Relaxed structures: Im-3m Nb(110) on Pm-3m YPd3(110)

6 cells of Nb(110) on 2 of YPd3(110), with [1-1-1] along [1-10]; the film is strained by +1.2% and +1.2% in the plane and −1.9% along its normal. The learned potential PET-MAD placed the film on the substrate, for up to three pairs of terminations. DFT then relaxed up to 6 Å on each side of the interface, with the rest of the substrate held and the rest of the film rigid, and the same atoms of each slab alone.

The interface (Nb30Pd24Y8), relaxed in r2SCAN+rVV10:
62
Lattice="0 5.7742 0 -8.1659 0 0 0 0 34.56" pbc="T T F"
Y -4.082 0.006 6.753
Y 0.001 0.006 6.753
Pd -8.165 2.888 6.81
Pd -4.082 2.888 6.81
Pd -6.124 1.43 8.069
Pd -2.042 1.43 8.069
Pd -6.123 4.348 8.069
Pd -2.04 4.348 8.069
Pd -8.164 0.004 9.533
Pd -4.082 0.004 9.533
Y -4.085 2.89 9.59
Y -0.002 2.89 9.59
Pd -6.124 1.442 11.01
Pd -2.041 1.442 11.01
Pd -6.125 4.334 11.009
Pd -2.042 4.334 11.009
Y -4.083 0.001 12.431
Pd -4.083 2.888 12.427
Y 0 0.001 12.456
Pd 0 2.888 12.463
Pd -6.144 1.445 13.886
Pd -2.022 1.44 13.88
Pd -6.143 4.335 13.879
Pd -2.021 4.33 13.886
Y -4.083 2.887 15.223
Pd -4.082 0 15.326
Y -8.165 2.887 15.362
Pd 0.001 0 15.478
Pd -6.048 1.207 16.684
Pd -2.139 1.554 16.662
Pd -6.026 4.219 16.661
Pd -2.116 4.566 16.684
Nb -4.08 1.44 18.676
Nb -4.076 4.335 18.676
Nb -1.305 0.386 18.837
Nb -6.812 2.506 18.82
Nb -1.34 3.268 18.819
Nb -6.848 5.387 18.84
Nb -5.422 0.501 21.026
Nb -2.742 2.387 21.024
Nb -5.412 3.389 21.025
Nb -2.731 5.274 21.024
Nb -8.162 1.448 21.08
Nb -8.158 4.327 21.08
Nb -1.354 0.481 23.303
Nb -4.076 1.444 23.303
Nb -6.798 2.406 23.303
Nb -1.354 3.369 23.303
Nb -4.076 4.331 23.303
Nb -6.798 5.293 23.303
Nb -5.441 0.481 25.615
Nb -8.162 1.444 25.615
Nb -2.719 2.406 25.615
Nb -5.441 3.369 25.615
Nb -8.162 4.331 25.615
Nb -2.719 5.293 25.615
Nb -1.36 0.477 27.804
Nb -4.082 1.439 27.804
Nb -6.804 2.402 27.804
Nb -1.36 3.364 27.804
Nb -4.082 4.327 27.804
Nb -6.804 5.289 27.804

The strained slab of Im-3m Nb(110) alone (Nb30), relaxed in r2SCAN+rVV10:
30
Lattice="0 5.7742 0 -8.1659 0 0 0 0 22.4" pbc="T T F"
Nb -1.358 0.474 6.732
Nb -4.078 1.435 6.731
Nb -6.801 2.399 6.731
Nb -1.357 3.362 6.731
Nb -4.078 4.323 6.731
Nb -6.801 5.285 6.731
Nb -5.434 0.476 8.923
Nb -8.156 1.439 8.923
Nb -2.712 2.401 8.923
Nb -5.434 3.363 8.923
Nb -8.156 4.326 8.923
Nb -2.712 5.288 8.924
Nb -1.346 0.48 11.201
Nb -4.068 1.442 11.201
Nb -6.79 2.405 11.201
Nb -1.346 3.367 11.201
Nb -4.068 4.329 11.201
Nb -6.79 5.292 11.201
Nb -5.433 0.48 13.513
Nb -8.155 1.442 13.513
Nb -2.711 2.405 13.513
Nb -5.433 3.367 13.513
Nb -8.155 4.329 13.513
Nb -2.711 5.292 13.513
Nb -1.352 0.475 15.702
Nb -4.074 1.438 15.702
Nb -6.796 2.4 15.702
Nb -1.352 3.362 15.702
Nb -4.074 4.325 15.702
Nb -6.796 5.287 15.702

The interface (Nb30Pd24Y8), relaxed in r2SCAN+rVV10:
62
Lattice="0 5.7742 0 -8.1659 0 0 0 0 35.84" pbc="T T F"
Pd -6.125 1.083 7.013
Pd -2.042 1.083 7.013
Y -8.165 2.859 8.11
Y -4.082 2.859 8.11
Pd -8.165 5.712 8.347
Pd -4.082 5.712 8.347
Pd -6.125 4.304 9.612
Pd -2.042 4.304 9.612
Pd -6.124 1.471 9.68
Pd -2.041 1.471 9.68
Pd -4.083 2.91 11.05
Pd 0 2.91 11.05
Y -4.083 0.005 11.116
Y 0 0.005 11.116
Pd -6.124 1.444 12.524
Pd -2.042 1.444 12.524
Pd -6.124 4.331 12.524
Pd -2.042 4.331 12.524
Pd -4.053 0.01 13.978
Y -8.154 2.886 13.967
Y -4.093 2.893 13.97
Pd -0.029 5.77 13.977
Pd -6.14 1.412 15.313
Pd -6.111 4.386 15.303
Pd -2.028 1.476 15.408
Pd -2.049 4.314 15.4
Y -3.952 0.119 16.822
Y -0.124 5.66 16.824
Pd -0.608 2.761 17.447
Pd -3.44 3.024 17.457
Pd -6.198 1.546 17.924
Pd -6.034 4.22 17.914
Nb -2.025 1.421 19.625
Nb -2.035 4.348 19.624
Nb -7.529 0.415 19.9
Nb -4.674 2.451 19.862
Nb -7.55 3.316 19.863
Nb -4.699 5.347 19.898
Nb -3.356 0.485 22.061
Nb -6.11 1.44 22.081
Nb -0.704 2.399 22.057
Nb -3.353 3.37 22.056
Nb -6.113 4.329 22.081
Nb -0.703 5.284 22.062
Nb -7.472 0.479 24.326
Nb -2.028 1.441 24.326
Nb -4.75 2.404 24.326
Nb -7.472 3.366 24.326
Nb -2.028 4.328 24.326
Nb -4.75 5.291 24.326
Nb -3.392 0.479 26.638
Nb -6.114 1.441 26.638
Nb -0.67 2.404 26.638
Nb -3.392 3.366 26.638
Nb -6.114 4.328 26.638
Nb -0.67 5.291 26.638
Nb -7.478 0.474 28.827
Nb -2.034 1.437 28.827
Nb -4.756 2.399 28.827
Nb -7.478 3.361 28.827
Nb -2.034 4.324 28.827
Nb -4.756 5.286 28.827

The interface (Nb30Pd24Y8), relaxed in r2SCAN+rVV10:
62
Lattice="0 5.7742 0 -8.1659 0 0 0 0 34.56" pbc="T T F"
Pd -6.122 1.4 6.568
Pd -2.039 1.4 6.568
Pd -6.124 4.382 6.569
Pd -2.041 4.382 6.569
Y -8.165 2.891 7.824
Y -4.082 2.891 7.824
Pd -8.163 0.005 7.874
Pd -4.08 0.005 7.874
Pd -6.124 1.462 9.328
Pd -2.041 1.462 9.328
Pd -6.124 4.317 9.327
Pd -2.041 4.317 9.327
Y -4.082 0.002 10.703
Y 0.001 0.002 10.703
Pd -4.083 2.89 10.749
Pd 0 2.89 10.749
Pd -6.118 1.446 12.159
Pd -2.048 1.444 12.188
Pd -6.121 4.335 12.172
Pd -2.048 4.331 12.187
Pd -4.03 0.003 13.605
Y -4.059 2.89 13.61
Y -0.026 2.885 13.584
Pd -0.051 5.769 13.578
Pd -6.149 1.396 14.933
Pd -6.113 4.357 14.972
Pd -2.077 1.512 15.179
Pd -1.987 4.281 15.17
Y -8.143 0.113 16.312
Y -4.099 5.658 16.341
Pd -7.757 3.034 16.721
Pd -4.78 2.712 16.823
Nb -6.3 1.423 18.842
Nb -6.236 4.33 18.823
Nb -0.869 2.311 18.889
Nb -3.502 3.452 18.945
Nb -3.556 0.603 19.127
Nb -0.852 5.155 19.059
Nb -7.622 0.455 21.204
Nb -2.177 1.439 21.23
Nb -4.94 2.42 21.189
Nb -7.62 3.336 21.175
Nb -2.189 4.308 21.224
Nb -4.942 5.297 21.218
Nb -3.555 0.468 23.47
Nb -6.277 1.43 23.47
Nb -0.833 2.392 23.47
Nb -3.555 3.355 23.47
Nb -6.277 4.317 23.47
Nb -0.833 5.279 23.47
Nb -7.641 0.468 25.781
Nb -2.197 1.43 25.781
Nb -4.919 2.392 25.781
Nb -7.641 3.355 25.781
Nb -2.197 4.317 25.781
Nb -4.919 5.279 25.781
Nb -3.56 0.463 27.971
Nb -6.282 1.425 27.971
Nb -0.838 2.388 27.971
Nb -3.56 3.35 27.971
Nb -6.282 4.312 27.971
Nb -0.838 5.275 27.971
